Relaxed crystal structures

RuTe2 (Pa-3), relaxed in r2SCAN+rVV10:
{"group": "Pa-3", "cell": {"a": 6.417}, "sites": [["Ru", "4a", 0, 0, 0], ["Te", "8c", 0.3732, 0.3732, 0.3732]]}

Ru2PoTe3 (R-3), relaxed in r2SCAN+rVV10:
{"group": "R-3", "cell": {"a": 9.223, "c": 11.074}, "sites": [["Ru", "3a", 0, 0, 0], ["Ru", "9e", 0.5, 0, 0], ["Po", "6c", 0, 0, 0.3685], ["Te", "18f", 0.9185, 0.335, 0.2097]]}
